Relaxed structures from a DFT study of interstitial H near the interface of amorphous Al2O3 on amorphous InGa3Zn2O8

They can include metastable forms and reference structures, such as a clean host or a free molecule. Learned potentials proposed many of the starting structures, and made any amorphous part.

A periodic cell (Al104Ga60HIn20O316Zn40, charge -1), relaxed in HSE06:
541
Lattice="11 11 0 -11 11 0 0 0 25.3497" pbc="T T T"
Ga -2.614 3.919 0.213
O -3.146 9.334 0.237
O 7.862 9.373 0.226
O 0.292 9.911 0.305
O 0.266 20.904 0.266
In 2.528 3.912 0.397
In 2.528 14.885 0.433
Ga -2.679 15.013 0.35
Zn -3.537 11.245 0.623
O 5.597 7.229 0.712
Zn 7.506 11.306 0.678
Zn -7.454 11.685 0.667
Zn 3.621 11.672 0.672
O -5.352 7.185 0.782
Ga -1.417 9.083 0.935
Ga 5.54 16.229 0.936
Ga -5.474 16.267 0.935
Ga -1.421 20.09 0.927
Ga 3.448 7.357 0.976
Ga 3.412 18.332 0.992
O -2.044 5.475 1.143
O 3.679 5.486 1.116
O 3.682 16.468 1.126
In -0.023 6.187 1.215
O 1.517 7.716 1.169
O -5.182 14.175 1.195
O 5.788 14.172 1.198
O -2.025 16.542 1.188
In 0.001 17.21 1.24
O 1.503 18.733 1.18
O -2.003 2.843 1.592
Zn -0.054 2.88 1.633
O 0.347 0.989 1.714
O -7.729 10.124 1.741
O 3.287 10.118 1.749
O -8.035 13.315 1.665
O 2.994 13.287 1.685
O -2.036 13.893 1.66
Zn -0.086 13.889 1.72
O 0.344 12.009 1.784
Zn -9.575 9.725 1.879
Zn 1.449 9.666 1.908
O 8.978 10.546 2.147
O -2.01 10.519 2.151
O -4.708 11.337 2.184
O 6.271 11.343 2.188
O 0.756 4.483 2.324
O -1.117 7.781 2.323
O 0.77 15.497 2.336
O -1.11 18.819 2.341
Ga -4.935 13.08 2.608
Ga 6.043 13.089 2.616
O -7.073 7.826 2.743
O -5.007 5.486 2.779
Zn -2.686 6.389 2.773
O 3.931 7.822 2.758
O -5.012 16.518 2.769
Zn -2.664 17.434 2.827
O -3.733 7.98 3.134
O 7.253 8.005 3.112
Ga 10.293 11.398 3.118
Ga -0.719 11.366 3.159
Zn -2.303 3.639 3.28
Ga -5.381 7.275 3.257
Ga 5.616 7.293 3.311
Ga -7.146 9.882 3.446
Ga -8.159 13.027 3.449
Zn -2.324 14.653 3.369
Ga 3.859 9.873 3.461
In -3.7 9.994 3.459
In 7.294 10.014 3.471
Ga 2.83 13.008 3.463
O 0.382 9.827 3.602
O 0.383 20.862 3.597
O -6.333 13.54 3.847
O 0.965 6.728 3.884
O 7.287 13.416 3.938
O 4.658 13.53 3.866
Zn -6.205 15.574 3.906
Zn 4.786 15.564 3.91
O 0.974 17.744 3.892
Ga -0.285 8.066 3.955
O -3.734 13.414 3.973
Ga -0.26 19.101 3.969
Ga 1.27 4.82 4.063
O 2.876 11.35 4.148
O -8.12 11.367 4.13
Ga 1.28 15.834 4.079
O -0.996 1.832 4.284
O -2.301 5.208 4.305
Zn 2.814 7.132 4.305
O -1.003 12.836 4.297
Zn 2.835 18.141 4.308
O -5.572 9.771 4.374
O 5.428 9.751 4.391
O -2.317 16.242 4.35
O 1.767 2.958 4.563
O 1.762 13.959 4.569
O 3.115 5.204 4.659
O 3.114 16.205 4.665
O -2.364 10.66 4.949
O -8.032 8.931 5.012
O 2.967 8.912 5.024
O 8.62 10.658 4.969
O -5.879 7.216 5.102
O 5.142 7.208 5.141
Zn 1.609 10.328 5.125
Zn -9.384 10.353 5.12
Ga -2.691 12.493 5.244
Ga 8.309 12.5 5.223
O -0.978 8 5.618
Ga -5.5 13.442 5.553
Ga 5.483 13.439 5.569
O 5.911 15.242 5.619
O -5.089 15.253 5.623
O -0.939 19.023 5.644
O 0.53 4.696 5.804
O 0.534 15.705 5.816
Zn -0.307 2.921 5.87
Ga -6.36 8.856 5.941
Zn -0.303 13.923 5.881
Ga 4.625 8.836 5.968
O 6.646 12.147 6.132
In -3.19 4.963 6.21
O -4.346 12.149 6.153
In -3.204 15.979 6.26
Zn 4.803 5.857 6.414
Zn 4.817 16.87 6.389
O -2.241 2.837 6.506
In 2.446 3.86 6.501
O -2.239 13.844 6.515
In 2.447 14.855 6.513
Zn -0.248 6.33 6.585
Zn -0.236 17.335 6.608
In -1.891 9.545 6.699
In 9.118 9.557 6.717
O 0.588 10.29 6.704
O -6.946 13.439 6.722
O 4.045 13.427 6.737
O 0.613 21.293 6.712
O -6.445 10.439 6.978
O 4.551 10.421 6.992
O -3.911 9.157 7.22
O 7.103 9.158 7.249
O 0.96 2.488 7.45
O 1.354 7.057 7.439
Ga -4.682 10.805 7.421
Ga 6.317 10.802 7.395
O -1.798 5.691 7.466
O 0.961 13.484 7.452
O -1.794 16.715 7.487
O 1.343 18.055 7.518
O -4.682 6.006 7.627
O 3.627 5.077 7.731
O -6.761 8.043 7.748
O 3.647 16.079 7.712
O -4.694 17.012 7.653
O 4.232 8.028 7.78
Ga 0.873 8.74 7.772
Zn -9.508 11.618 7.772
Zn 1.476 11.606 7.779
Ga 0.876 19.754 7.799
O -2.157 11.233 8.099
O 8.862 11.25 8.098
O -0.881 8.778 8.417
Ga -6.564 12.918 8.435
Ga 4.438 12.901 8.447
In -2.959 13.213 8.5
In 8.042 13.204 8.498
O -0.87 19.848 8.476
Ga -7.128 9.775 8.641
Zn 2.87 6.682 8.699
Ga 3.865 9.761 8.662
O -4.883 12.171 8.719
O 6.12 12.151 8.709
Zn 2.919 17.699 8.699
In -4.826 7.809 8.765
In 6.183 7.808 8.8
O -8.933 9.482 8.947
O 2.044 9.487 8.927
O -7.851 11.722 8.864
O 3.146 11.709 8.867
Ga -5.55 15.82 8.947
Ga 5.438 15.82 8.914
O -3.884 3.982 9.032
O -3.867 14.998 9.036
Ga 0.377 2.741 9.226
Zn -2.222 5.115 9.242
Ga 0.38 13.76 9.228
Zn -2.199 16.153 9.272
O -1.344 3.21 9.547
O -1.343 14.226 9.535
O -5.505 9.709 9.603
O 5.484 9.687 9.633
O -6.516 14.29 9.647
O 4.486 14.286 9.642
O 0.272 0.87 9.689
O 0.261 11.875 9.681
Ga -1.417 10.971 9.809
Ga 9.6 10.956 9.805
O 1.624 14.969 9.837
O 1.613 3.941 9.869
O -6.155 6.287 9.923
O -3.219 7.266 9.937
Ga -1.504 7.874 9.871
Ga -1.473 18.919 9.937
O 4.876 6.277 9.974
O -3.178 18.266 9.95
O -0.912 6.22 10.34
O -0.841 17.266 10.344
Zn -9.05 11.037 10.365
Zn 1.937 11.037 10.36
O 2.121 6.875 10.62
Zn 6.287 11.243 10.58
Zn -4.723 11.266 10.588
O -2.785 12.042 10.568
O 8.217 12.022 10.57
O 2.26 17.905 10.741
Ga 3.084 14.335 10.827
Ga 3.097 3.338 10.853
O -1.231 9.456 10.925
O -1.195 20.492 10.991
In 0.724 5.375 11.203
In 0.791 16.425 11.22
O 2.987 9.788 11.346
O -8.007 9.807 11.375
O -8.553 12.736 11.51
O 2.449 12.73 11.491
In -1.84 2.605 11.697
Zn -3.261 6.303 11.723
In -1.828 13.643 11.675
Ga 4.297 17.407 11.713
Ga 4.439 6.334 11.779
Zn -3.175 17.344 11.768
Ga 2.206 8.255 11.869
O 0.008 14.59 12.034
O 3.528 15.659 12.039
Ga 2.193 19.325 11.999
O -0.007 3.518 12.096
O -2.823 4.462 12.12
O 3.595 4.63 12.078
O -5.672 12.033 12.108
O 5.308 12.025 12.072
O -2.794 15.485 12.116
O -5.021 6.941 12.35
O 6.064 6.948 12.393
Zn 3.686 11.117 12.563
Zn -7.318 11.17 12.563
O -0.71 1.05 12.815
Ga 1.064 1.55 12.794
Ga -1.17 9.037 12.756
O -0.679 12.104 12.751
Ga 1.1 12.536 12.789
O -2.571 7.84 12.913
O 0.615 8.286 12.928
O -2.527 18.906 12.925
Ga -1.157 20.142 12.861
O 3.479 7.445 12.975
O 0.599 19.338 13.035
O 3.473 18.49 13.058
O 0.699 5.621 13.281
O 0.672 16.68 13.317
Ga 6.179 12.873 13.414
Ga -4.337 8.238 13.503
Ga 6.726 8.266 13.549
O 1.962 11.05 13.524
O -9.032 11.069 13.521
Ga -4.79 12.871 13.456
O -2.943 13.095 13.592
O 8.027 13.122 13.608
O -4.965 14.681 13.632
O 5.988 14.682 13.672
Al -3.175 4.099 13.815
O -4.487 10.027 13.785
O 6.531 10.062 13.78
Zn -6.84 15.104 13.836
Al -3.151 15.135 13.817
Al 0.168 15.077 13.801
Zn 4.116 15.162 13.776
Al 0.182 4.056 13.882
O 1.417 2.784 14.049
O 1.413 13.823 14.001
Al 0.737 7.048 14.237
O -1.264 10.023 14.289
Al 0.663 18.075 14.34
O 9.694 10.045 14.453
Ga -1.53 11.96 14.498
O -1.442 15.026 14.533
O -1.467 4.054 14.581
Ga 9.437 11.955 14.583
O -3.483 16.667 14.743
O -3.514 5.614 14.772
Al 3.753 7.498 14.815
Al -7.279 7.516 14.891
O 4.211 5.707 15.029
O 4.186 16.714 15.042
O -5.224 7.609 15.096
O 5.739 7.642 15.069
O -7.618 9.331 15.132
O 3.348 9.292 15.092
O 5.505 12.382 15.118
O -0.68 7.289 15.22
Al -8.977 10.501 15.158
Al 1.993 10.468 15.168
O -5.428 12.379 15.194
O 2.099 6.819 15.272
Al -4.506 10.824 15.326
Al 6.459 10.859 15.319
O 2.067 17.815 15.321
O -0.716 18.283 15.388
O 3.304 14.439 15.52
O 3.343 3.418 15.597
Al -5.128 5.792 15.618
Al -5.084 16.809 15.618
Al -2.218 6.49 15.692
O -0.453 1.938 15.849
Al 1.526 2.525 15.837
O 0.856 4.315 15.822
Al -1.06 9.008 15.756
O -2.85 11.278 15.832
O -0.377 12.89 15.788
Al 1.513 13.503 15.787
Al -2.313 17.521 15.839
Al 2.558 5.143 15.87
O 8.046 11.406 15.901
O 0.823 15.283 15.859
Al 2.527 16.129 15.866
O 2.335 11.951 16.041
Al -1.057 20.018 15.967
O 0.698 20.658 16.007
O -2.691 8.226 16.072
O 8.244 8.292 16.078
O 0.621 9.674 16.056
O -8.679 11.96 16.089
Al 4.802 13.708 16.183
Al -6.17 13.676 16.311
Al -1.079 14.586 16.306
Al -1.168 3.581 16.369
O -5.118 15.149 16.377
O -5.244 9.792 16.527
O 5.718 9.832 16.514
O 5.839 15.137 16.481
Al -4.371 8.211 16.723
Al 6.582 8.261 16.745
Al 4.062 9.355 16.732
Al -6.919 9.381 16.777
O -2.685 13.785 16.757
O -2.866 2.897 16.936
O -1.963 5.21 16.911
O -1.999 16.127 16.926
O 4.094 7.648 17.019
O -6.945 7.653 16.997
O -4.246 17.461 17.116
O -4.263 6.377 17.159
Al -3.633 4.449 17.349
Al -2.828 12.16 17.365
Al -3.661 15.109 17.422
Al 8.004 12.237 17.466
O 2.628 5.315 17.614
O 2.899 10.181 17.632
O 2.624 16.288 17.61
O -8.064 10.213 17.709
O 4.372 12.947 17.673
Al 1.172 20.654 17.739
O 1.599 2.61 17.773
Al 1.131 9.614 17.806
O -6.64 12.854 17.818
O 1.63 13.57 17.755
Al 2.747 12.013 17.918
Al -8.306 12.041 18.01
O -0.766 20.157 18.045
H -4.537 13.835 18.057
Al 2.879 17.975 18.124
O -0.623 3.512 18.172
Al 2.934 6.982 18.16
O 1.473 7.949 18.245
O -4.204 11.514 18.243
O -0.57 14.484 18.171
O 1.439 18.981 18.183
O -0.693 9.134 18.286
O 6.594 11.626 18.331
Al 1.248 15.33 18.35
Al 1.274 4.355 18.382
Al -0.043 1.845 18.543
O -4.091 8.524 18.453
O 6.885 8.551 18.479
O -10.127 11.238 18.496
O -1.504 11.819 18.469
O 9.396 11.874 18.471
Al 0.034 12.817 18.521
O 0.202 5.744 18.646
O 1.001 11.233 18.593
O 0.21 16.763 18.566
Al -1.467 16.101 18.848
Al -3.684 6.831 18.929
Al -3.687 17.819 18.868
Al -0.193 18.48 18.883
Al -1.46 5.076 18.965
Al -0.18 7.461 19.004
Al -5.285 12.779 19.037
O -1.932 17.903 18.968
O -3.417 4.79 19.074
O -1.94 6.868 19.095
O -3.393 15.808 19.05
Al 5.206 12.547 19.218
Al -4.574 10.066 19.327
Al 9.584 10.314 19.32
Al 6.468 10.072 19.414
Al -1.497 10.281 19.404
O -6.212 9.35 19.658
O 4.792 9.377 19.653
O 3.485 11.921 19.675
O 3.587 6.789 19.771
O 3.472 17.791 19.753
O -8.083 11.916 19.858
O -5.013 6.426 20.041
O 2.004 4.25 20.081
O 6.098 6.443 20.12
O 6.011 13.934 20.129
O 1.916 15.223 20.087
O 0.464 1.954 20.242
O -3.022 10.102 20.24
O 8.087 10.104 20.203
O 0.54 12.903 20.236
Al -9.781 11.213 20.398
O -5.378 11.559 20.405
O -4.749 13.92 20.351
Al 1.039 11.165 20.486
Al 6.197 15.713 20.513
Al -6.047 7.823 20.626
Al 5.017 7.842 20.616
O -8.799 9.659 20.594
O 2.142 9.746 20.605
Al -7.157 10.571 20.594
O 5.831 11.485 20.635
Al -4.657 15.707 20.59
O -1.136 15.808 20.602
O 0.21 18.585 20.621
O -1.153 4.714 20.69
O 0.254 7.505 20.72
Al 3.821 10.448 20.681
O -0.4 21.375 20.713
Al 3.063 5.496 20.833
O -0.527 10.398 20.834
Al 2.968 16.491 20.805
Al 1.411 3.006 21.227
Al 1.304 14.034 21.273
O 4.495 4.611 21.415
O 4.411 15.634 21.407
Al 0.018 16.98 21.41
Al 0.14 5.818 21.545
Al 6.644 12.855 21.469
Al 1.809 19.153 21.503
Al 1.791 8.161 21.552
O -4.676 8.486 21.62
O 6.346 8.646 21.573
Al -4.314 12.693 21.633
O 1.908 6.271 21.92
O -7.348 8.041 21.904
O 3.682 8.232 21.869
Al -3.383 9.57 21.896
Al 7.728 9.593 21.861
O 1.756 17.198 21.875
O -3.754 4.892 22.02
O 8.314 13.366 21.972
Al -2.069 4.213 22.135
O -2.591 13.363 22.052
Al -1.907 15.199 22.108
O -3.616 15.908 22.081
O -9.882 11.432 22.229
O 1.088 11.441 22.28
O -8.221 13.484 22.3
O 2.703 13.524 22.306
O 0.528 4.006 22.37
O -7.018 10.911 22.446
O 0.181 14.742 22.407
O 3.985 10.972 22.471
Al -0.24 21.205 22.506
Al -0.323 10.245 22.631
O -4.05 11.087 22.665
Al -6.756 14.4 22.679
Al 4.194 14.418 22.675
O -1.781 20.059 22.671
O -1.118 6.064 22.78
O -1.868 9.127 22.763
O 5.683 13.468 22.837
O -1.109 17.007 22.794
O 7.213 11.098 22.851
O -5.287 13.46 22.916
Al -8.426 11.833 23.012
Al 2.556 11.861 23.048
O 0.902 19.826 23.019
O 0.874 8.871 23.051
O 5.132 6.436 23.425
Al 8.527 12.354 23.442
Al -4.298 16.796 23.448
Al -4.339 5.763 23.451
Al -1.673 7.51 23.537
Al -6.712 7.864 23.494
Al 4.297 7.934 23.465
Al -5.607 10.762 23.514
Al 5.469 10.826 23.482
Al -1.649 18.495 23.534
O -5.92 6.347 23.563
Al -2.162 12.83 23.677
O 10.041 11.487 23.834
O -1.672 3.785 23.922
Al 0.096 3.978 24.036
O -3.336 7.105 24.037
O -0.91 11.588 23.969
O -3.316 18.155 24.032
O 5.46 9.171 24.12
O -1.689 14.646 24.086
Al 0.093 14.962 24.113
O -5.557 9.108 24.154
O -6.871 14.502 24.45
O 4.109 14.483 24.437
O 2.963 8.041 24.621
O 2.954 19.017 24.642
O -8.857 11.546 24.666
O 2.171 11.572 24.706
O -4.288 4.568 24.831
Al 1.127 8.417 24.781
Al -5.248 13.532 24.784
Al 5.773 13.598 24.761
Al 1.124 19.409 24.764
O -5.852 11.812 24.917
O 5.197 11.86 24.89
O -3.441 12.872 24.89
O 7.595 12.913 24.852
O -4.269 15.67 24.879
O 0.56 2.601 25.046
O 0.971 5.155 24.996
O -0.662 7.732 24.989
Al 6.646 8.216 25.04
O 0.983 16.172 24.988
O -0.653 18.711 24.985
Al -4.353 8.164 25.063
O 0.617 13.628 25.146
Al 0.431 0.756 25.179
Al 0.484 11.768 25.284
